Relaxed surfaces of LaOI (P4/nmm)

Miller indices refer to the conventional cell with roughly a = 4.1 Å, c = 9.1 Å. A slab's termination, or an adsorbate's site, needn't be the most stable one. Unless it was free, the lattice is the bulk crystal's, which may come from another functional.

A (001) slab (4 I, 4 La and 4 O atoms), relaxed in r2SCAN+rVV10:
12
Lattice="4.1525 0 0 0 4.1525 0 0 0 30.8793" pbc="T T F"
I 3.114 3.114 7.801
La 1.038 1.038 9.685
O 3.114 1.038 10.871
O 1.038 3.114 10.871
La 3.114 3.114 12.056
I 1.038 1.038 13.921
I 3.114 3.114 16.958
La 1.038 1.038 18.823
O 3.114 1.038 20.009
O 1.038 3.114 20.009
La 3.114 3.114 21.195
I 1.038 1.038 23.079

A (001) slab (6 I, 6 La and 6 O atoms), relaxed in r2SCAN+rVV10 with the first 6 atoms held:
18
Lattice="4.1525 0 0 0 4.1525 0 0 0 40.0154" pbc="T T F"
I 3.114 3.114 16.956
La 1.038 1.038 18.822
O 3.114 1.038 20.008
O 1.038 3.114 20.008
La 3.114 3.114 21.193
I 1.038 1.038 23.059
I 3.114 3.114 7.801
La 1.038 1.038 9.685
O 3.114 1.038 10.871
O 1.038 3.114 10.871
La 3.114 3.114 12.056
I 1.038 1.038 13.921
I 3.114 3.114 26.094
La 1.038 1.038 27.959
O 3.114 1.038 29.145
O 1.038 3.114 29.145
La 3.114 3.114 30.331
I 1.038 1.038 32.215
